Relaxed structures from a DFT study of Si on C's site near the interface of SiO2 on the polar faces of 4H-SiC

They can include metastable forms and reference structures, such as a clean host or a free molecule. Learned potentials proposed many of the starting structures, and made any amorphous part.

A periodic cell (C181H16O126Si241), relaxed in HSE06:
564
Lattice="10.6704 11.089 0 -11.524 11.089 0 -0.8096 0.6209 25.9901" pbc="T T T"
Si 3.152 7.581 0.434
C 4.073 4.535 0.537
C 3.646 15.726 0.509
C -7.92 7.627 0.64
C -4.938 6.865 0.716
C 6.226 6.868 0.672
C -2.849 9.048 0.716
C 8.298 9.044 0.708
C 2.318 10.63 0.742
C -3.554 12.141 0.748
C 7.553 12.154 0.738
C -6.569 12.695 0.66
C 4.514 12.736 0.665
C 0.563 16.399 0.736
C 1.891 2.366 0.791
C -1.09 3.042 0.808
C 0.918 5.24 0.778
C -1.908 6.075 0.809
C 0.104 8.312 0.836
C -5.791 9.811 0.799
C 5.366 9.874 0.809
C -8.771 10.56 0.779
C -0.672 11.214 0.783
C 10.435 11.208 0.785
C 1.459 13.508 0.782
C -1.502 14.149 0.807
C -4.48 14.983 0.783
C 6.613 14.985 0.791
C -2.302 17.153 0.825
C -0.23 19.385 0.821
Si 3.206 13.998 1.248
Si 2.34 16.943 1.181
Si 2.708 5.616 1.265
Si -6.215 8.084 1.347
Si -4.073 10.337 1.29
Si 7.078 10.358 1.286
Si -7.877 13.93 1.262
Si -5.778 16.224 1.284
Si 5.317 16.221 1.304
Si -3.623 18.411 1.346
Si 0.583 3.538 1.418
Si -2.355 4.326 1.398
Si -3.242 7.328 1.354
Si 5.053 8.138 1.398
Si 1.761 8.958 1.398
Si -1.161 9.523 1.401
Si -7.055 11.031 1.378
Si 4.047 11.057 1.371
Si -10.058 11.742 1.406
Si 1.032 11.795 1.386
Si -4.918 13.269 1.364
Si 6.179 13.272 1.362
Si 0.183 14.69 1.407
Si -2.777 15.414 1.405
Si 1.48 19.909 1.359
Si -1.526 20.595 1.391
Si -0.231 6.586 1.464
Si -1.888 12.465 1.515
Si 9.212 12.455 1.514
Si -0.628 17.679 1.451
C 2.334 16.934 3.133
C 2.754 5.815 3.182
C -3.216 7.323 3.239
C -6.214 8.073 3.229
C -4.063 10.319 3.205
C 7.053 10.32 3.207
C 4.041 11.041 3.249
C -4.924 13.245 3.248
C 6.175 13.243 3.246
C -7.897 13.974 3.185
C 3.2 13.992 3.173
C -5.788 16.207 3.191
C 5.308 16.203 3.203
C -3.634 18.413 3.236
C 1.488 19.895 3.245
C 0.623 3.601 3.29
C -2.355 4.362 3.271
C -0.22 6.575 3.31
C 4.916 8.082 3.265
C 1.89 8.83 3.27
C -1.105 9.534 3.28
C -7.057 11.034 3.256
C -10.049 11.754 3.282
C 1.045 11.767 3.269
C -1.919 12.484 3.348
C 9.182 12.479 3.347
C 0.196 14.707 3.28
C -2.783 15.45 3.275
C -0.635 17.664 3.302
C -1.514 20.613 3.272
Si 4.461 6.343 3.833
Si -4.501 8.575 3.842
Si -6.208 14.48 3.849
Si 4.889 14.479 3.85
Si 1.921 15.219 3.831
Si 4.029 17.431 3.831
Si 0.215 1.89 3.941
Si 2.344 4.105 3.863
Si -0.648 4.844 3.906
Si -3.654 5.598 3.859
Si 1.499 7.076 3.86
Si -1.515 7.811 3.9
Si 6.62 8.581 3.866
Si -7.483 9.306 3.877
Si 3.614 9.313 3.869
Si 0.609 10.044 3.91
Si -2.375 10.76 3.915
Si 8.738 10.755 3.914
Si -5.351 11.523 3.873
Si 5.754 11.52 3.868
Si -8.333 12.261 3.876
Si 2.763 12.273 3.864
Si -0.213 12.993 3.931
Si -3.222 13.729 3.9
Si 7.878 13.726 3.898
Si -1.074 15.939 3.903
Si -4.08 16.69 3.857
Si 1.081 18.162 3.861
Si -1.931 18.896 3.896
Si 0.2 21.113 3.894
C -3.651 5.599 5.75
C 4.459 6.346 5.735
C -4.503 8.569 5.74
C -6.208 14.474 5.749
C 4.891 14.471 5.748
C 1.922 15.217 5.739
C -4.079 16.69 5.749
C 4.032 17.433 5.733
C 0.205 1.896 5.81
C 2.346 4.117 5.76
C -0.65 4.85 5.781
C 1.499 7.077 5.754
C -1.51 7.812 5.779
C 6.606 8.571 5.755
C -7.485 9.305 5.768
C 3.612 9.307 5.764
C 0.618 10.04 5.794
C -2.374 10.76 5.79
C 8.732 10.757 5.791
C -5.352 11.51 5.762
C 5.749 11.507 5.759
C -8.336 12.26 5.774
C 2.761 12.265 5.765
C -0.223 12.991 5.803
C -3.225 13.725 5.778
C 7.875 13.723 5.777
C -1.078 15.943 5.778
C 1.074 18.163 5.754
C -1.932 18.898 5.777
C 0.2 21.118 5.785
Si 0.642 3.627 6.395
Si -2.366 4.363 6.378
Si 2.768 5.845 6.388
Si -0.211 6.582 6.375
Si -3.23 7.33 6.366
Si -6.208 8.067 6.374
Si 4.892 8.07 6.374
Si -9.184 8.798 6.396
Si 1.911 8.803 6.393
Si -1.088 9.537 6.409
Si -4.081 10.281 6.402
Si 7.023 10.282 6.406
Si -7.056 11.026 6.399
Si 4.042 11.028 6.393
Si -10.038 11.756 6.414
Si 1.058 11.764 6.412
Si -1.943 12.489 6.391
Si 9.156 12.486 6.395
Si -4.936 13.23 6.382
Si 6.163 13.228 6.38
Si -7.904 13.979 6.4
Si 3.191 13.984 6.39
Si 0.218 14.722 6.385
Si -2.794 15.455 6.377
Si -5.79 16.204 6.365
Si 5.307 16.202 6.363
Si 2.342 16.934 6.387
Si -0.636 17.67 6.375
Si -3.651 18.418 6.371
Si -1.508 20.621 6.407
C -5.368 5.114 8.244
C -0.208 6.584 8.249
C -3.233 7.335 8.239
C -5.795 16.204 8.246
C -0.635 17.674 8.249
C -3.657 18.423 8.243
C 0.647 3.629 8.267
C -2.364 4.359 8.253
C 2.763 5.844 8.283
C -6.208 8.066 8.267
C 4.89 8.067 8.267
C -9.186 8.799 8.283
C 1.91 8.8 8.281
C -1.085 9.538 8.288
C -4.082 10.282 8.29
C 7.018 10.284 8.293
C -7.059 11.022 8.292
C 4.038 11.024 8.287
C -10.042 11.761 8.3
C 1.056 11.764 8.297
C -1.945 12.483 8.26
C 9.152 12.482 8.264
C -4.941 13.218 8.263
C 6.157 13.217 8.261
C -7.905 13.975 8.294
C 3.19 13.977 8.286
C 0.222 14.721 8.26
C -2.79 15.45 8.252
C 2.336 16.933 8.282
C -1.509 20.626 8.288
Si -1.931 6.117 8.825
Si -1.481 14.198 8.85
Si -4.53 14.949 8.837
Si 6.567 14.949 8.836
Si -2.357 17.206 8.827
Si -1.055 3.107 8.854
Si 1.056 5.348 8.914
Si -4.931 6.833 8.888
Si -7.905 7.567 8.917
Si 3.192 7.568 8.917
Si 0.201 8.303 8.902
Si -2.799 9.048 8.904
Si -5.786 9.785 8.924
Si 5.312 9.786 8.923
Si -8.762 10.524 8.919
Si 2.335 10.526 8.916
Si -11.759 11.268 8.913
Si -0.662 11.27 8.909
Si -3.647 12.01 8.917
Si 7.45 12.01 8.92
Si -6.637 12.742 8.945
Si 4.459 12.743 8.94
Si -9.61 13.492 8.93
Si 1.487 13.494 8.926
Si -7.487 15.699 8.921
Si 3.611 15.699 8.917
Si 0.63 16.438 8.912
Si -5.356 17.923 8.89
Si -0.226 19.392 8.904
Si -3.224 20.137 8.906
C -1.043 3.094 10.711
C -1.933 6.121 10.67
C -1.47 14.183 10.707
C -4.54 14.937 10.685
C 6.557 14.938 10.684
C -2.36 17.21 10.673
C 1.054 5.343 10.819
C -4.931 6.831 10.782
C -7.904 7.568 10.819
C 3.195 7.568 10.82
C 0.195 8.296 10.788
C -2.801 9.046 10.794
C -5.788 9.784 10.825
C 5.311 9.785 10.824
C -8.769 10.525 10.804
C 2.329 10.525 10.801
C -11.765 11.275 10.801
C -0.667 11.276 10.796
C -3.645 12.013 10.823
C 7.452 12.014 10.827
C -9.614 13.5 10.832
C 1.483 13.501 10.827
C -7.484 15.699 10.825
C 3.613 15.7 10.821
C 0.626 16.433 10.818
C -5.357 17.92 10.784
C -0.232 19.385 10.79
C -3.227 20.135 10.797
C -6.643 12.74 10.871
C 4.454 12.74 10.866
Si -2.364 4.355 11.09
Si -2.791 15.444 11.09
Si -5.325 5.094 11.386
Si -0.256 6.561 11.393
Si -3.215 7.299 11.382
Si -9.201 8.8 11.415
Si 1.898 8.8 11.415
Si -1.083 9.544 11.39
Si -4.077 10.281 11.434
Si 7.021 10.281 11.438
Si -10.052 11.765 11.408
Si 1.046 11.766 11.402
Si 6.179 13.255 11.45
Si -5.751 16.183 11.388
Si -0.684 17.651 11.395
Si -3.641 18.388 11.387
Si -1.51 20.632 11.395
Si -1.51 1.427 11.455
Si 0.604 3.622 11.457
Si 2.765 5.844 11.453
Si -6.197 8.06 11.46
Si 4.902 8.061 11.462
Si -7.076 10.998 11.48
Si 4.023 10.999 11.476
Si -1.936 12.516 11.451
Si -4.917 13.254 11.45
Si -7.922 13.991 11.502
Si 3.175 13.992 11.496
Si 0.177 14.712 11.453
Si 2.338 16.933 11.451
C -2.359 4.338 12.812
C -2.786 15.426 12.812
C -5.281 5.082 13.264
C -0.286 6.53 13.291
C -3.198 7.267 13.272
C -9.223 8.796 13.286
C 1.876 8.796 13.286
C -1.082 9.557 13.256
C -4.079 10.279 13.318
C 7.019 10.279 13.324
C -10.05 11.767 13.263
C 1.048 11.767 13.257
C -5.707 16.169 13.266
C -0.714 17.619 13.293
C -3.624 18.357 13.28
C -1.51 20.646 13.261
C -1.517 1.452 13.429
C 0.562 3.626 13.407
C 2.783 5.858 13.356
C -6.183 8.054 13.399
C 4.919 8.054 13.401
C -7.081 10.979 13.4
C 4.018 10.979 13.395
C -1.943 12.541 13.424
C -4.904 13.266 13.38
C 6.192 13.267 13.38
C 0.135 14.715 13.401
C 2.355 16.947 13.353
C -7.943 14.011 13.462
C 3.154 14.012 13.454
Si -0.905 4.792 13.84
Si -3.461 5.436 13.786
Si -1.503 7.813 13.832
Si -1.332 15.88 13.839
Si -3.886 16.524 13.788
Si -1.93 18.902 13.843
Si -2.744 2.881 13.871
Si -6.545 6.298 13.916
Si 4.554 6.297 13.918
Si 1.419 7.072 13.889
Si -4.438 8.524 13.944
Si -10.482 10.045 13.878
Si 0.617 10.046 13.874
Si -2.37 10.773 13.919
Si 8.727 10.774 13.926
Si 2.734 12.237 13.949
Si -3.169 13.969 13.87
Si 0.991 18.16 13.887
Si 0.222 1.873 13.99
Si 2.243 4.197 14.041
Si 6.663 8.525 13.955
Si -7.548 9.214 14.027
Si 3.553 9.214 14.025
Si -5.356 11.515 13.957
Si 5.74 11.517 13.958
Si -8.366 12.236 13.96
Si -0.204 12.963 13.983
Si -6.176 14.503 13.957
Si 4.919 14.504 13.955
Si 1.816 15.284 14.033
C -2.38 4.408 15.128
C -2.804 15.495 15.128
H 1.256 7.145 15.336
H 0.827 18.233 15.333
O -6.312 6.162 15.544
O 4.789 6.159 15.546
O -1.562 7.939 15.46
O -10.434 10.212 15.522
O 0.669 10.217 15.518
O -2.368 10.506 15.548
O -1.987 19.032 15.473
O 0.421 1.656 15.649
O -4.115 8.555 15.572
O 6.989 8.56 15.585
O -7.793 8.937 15.641
O 3.318 8.934 15.64
O 8.732 10.511 15.556
O -5.46 11.516 15.572
O 5.628 11.524 15.572
O -8.579 12.114 15.589
O 2.526 12.121 15.577
O -0.002 12.749 15.642
O -6.014 14.717 15.587
O 5.074 14.718 15.585
O 1.553 15.568 15.648
O 1.98 4.483 15.656
Si -2.62 8.994 16.101
Si -3.04 20.09 16.121
H -2.398 4.449 16.213
Si -10.004 11.63 16.213
Si 1.103 11.638 16.2
H -2.82 15.535 16.212
Si -6.348 16 16.513
Si 4.743 16.002 16.512
H -0.722 1.754 17.076
Si 2.388 5.13 17.093
O 2.428 6.745 17.084
Si -8.063 8.244 17.097
Si 3.067 8.239 17.098
Si -5.307 11.824 17.134
Si 5.773 11.836 17.134
H -1.131 12.846 17.086
Si 1.953 16.22 17.083
O 1.987 17.833 17.073
O -4.076 12.85 17.308
O 7.003 12.86 17.316
O -7.656 15.656 17.394
O 3.434 15.662 17.394
O -4.846 5.27 17.649
O -2.373 8.919 17.665
O -6.639 12.541 17.724
O 4.438 12.556 17.718
O -5.269 16.359 17.653
O -2.787 20.033 17.689
O -6.616 8.195 17.791
O 4.527 8.172 17.773
O -9.89 11.487 17.813
O 1.233 11.504 17.798
O -1.102 1.534 17.935
O -5.045 10.392 17.855
O 6.041 10.407 17.858
O -1.514 12.633 17.945
O -9.07 9.084 18.045
O 2.075 9.098 18.046
O 1.505 4.583 18.331
O 1.059 15.679 18.316
Si -2.927 13.246 18.37
Si 8.159 13.231 18.378
O -2.405 3.763 18.513
O -2.821 14.867 18.488
Si -5.552 9.057 18.623
Si 5.553 9.065 18.627
O -2.166 6.463 18.723
O -2.611 17.56 18.688
Si -2.762 7.962 18.897
Si -9.643 10.312 18.929
Si 1.454 10.32 18.906
Si -3.153 19.07 18.928
O -4.371 8.018 18.981
O -4.761 19.172 19.048
Si -6.992 13.288 19.119
Si 4.095 13.305 19.116
Si -5.248 5.031 19.241
O -8.562 13.646 19.224
O 2.535 13.692 19.25
Si -5.67 16.114 19.244
O -6.083 14.567 19.406
O 5.025 14.568 19.403
Si -2.43 5.053 19.492
Si -2.851 16.156 19.47
Si 1.87 3.663 19.63
O 0.01 10.026 19.556
Si 1.437 14.797 19.637
H -6.711 17.021 19.72
H 4.374 17.018 19.713
O -0.378 21.118 19.66
O 7.726 12.522 19.767
O -3.373 12.568 19.769
O -6.23 9.545 19.991
O 4.808 9.543 19.961
O -3.907 5.216 20.13
O -8.592 10.634 20.141
O -4.324 16.294 20.125
O 0.495 2.984 20.151
O -2.161 8.642 20.211
O 2.462 10.646 20.156
O 0.082 14.098 20.179
O -6.581 12.239 20.265
O 4.493 12.242 20.252
O -2.471 19.649 20.256
Si 4.021 10.76 20.644
O -1.754 15.945 20.629
O -1.351 4.814 20.662
Si -1.068 9.706 20.714
Si -7.047 10.753 20.659
Si -1.447 20.758 20.815
O 2.461 4.538 20.888
O 2.001 15.733 20.863
Si -0.538 3.552 21.276
O 9.203 10.936 21.309
O -1.855 11 21.271
Si 8.216 12.221 21.269
Si -2.866 12.268 21.265
Si -0.956 14.695 21.282
O 0.984 6.538 21.587
O -1.573 2.415 21.726
O -2.002 13.562 21.731
O 0.655 17.782 21.771
O -0.291 8.955 21.903
Si 1.638 5.155 22.146
O -0.663 20.09 22.067
O -6.589 10.685 22.212
O 4.511 10.677 22.184
O -4.182 12.025 22.194
O 6.89 12.024 22.196
Si 1.235 16.319 22.172
O 0.403 4.131 22.479
O -0.022 15.309 22.475
Si 0.231 7.596 22.55
Si -0.212 18.719 22.765
Si -5.48 11.53 23.054
Si 5.604 11.503 23.06
O -1.018 6.808 23.24
O -1.525 17.87 23.227
O 2.477 5.454 23.503
O 1.416 8.052 23.53
O 2.125 16.535 23.507
O -6.295 12.668 23.829
O 4.751 12.593 23.866
O 4.187 8.423 23.994
O 0.74 19.012 24.048
O -2.221 4.487 24.14
O 2.458 10.336 24.136
O -2.673 15.55 24.128
O -7.378 14.804 24.245
O -1.322 2.052 24.346
O -6.013 6.021 24.315
O -7.151 8.208 24.29
O -4.409 8.257 24.314
Si 2.629 8.743 24.296
O 6.186 10.625 24.273
O -4.938 10.657 24.288
O 0 11.246 24.347
O -1.753 13.128 24.34
O 3.804 14.808 24.254
O -6.564 17.16 24.333
O -4.734 19.317 24.292
O -8.71 10.129 24.357
O -2.39 10.392 24.363
O -11.08 11.273 24.355
O -8.884 12.687 24.392
O 2.146 12.814 24.418
O -2.784 21.492 24.352
Si -1.449 5.901 24.498
Si -1.903 16.958 24.497
Si 3.625 5.165 24.626
Si 3.282 16.262 24.612
Si -5.774 7.532 24.841
Si 5.364 7.581 24.771
Si -8.647 8.575 24.783
Si 7.356 9.681 24.838
Si -7.427 13.302 24.763
Si 3.654 13.317 24.774
Si -3.788 9.693 24.853
Si -9.585 11.338 24.928
Si 1.507 11.4 24.879
Si -1.462 11.636 24.911
Si 9.652 11.651 24.913
Si -2.287 3.138 25.071
Si -2.714 14.215 25.074
O -0.049 5.709 25.335
O -0.496 16.749 25.317
O -2.498 6.786 25.369
O -4.064 13.234 25.362
O 7.029 13.247 25.35
O -2.932 17.839 25.386
H 0.999 2.996 25.687
H -4.839 4.503 25.687
H -0.691 8.898 25.732
H -6.63 10.448 25.697
H 4.518 10.467 25.708
H 0.567 14.139 25.679
H -5.257 15.585 25.679
H -1.058 19.959 25.717
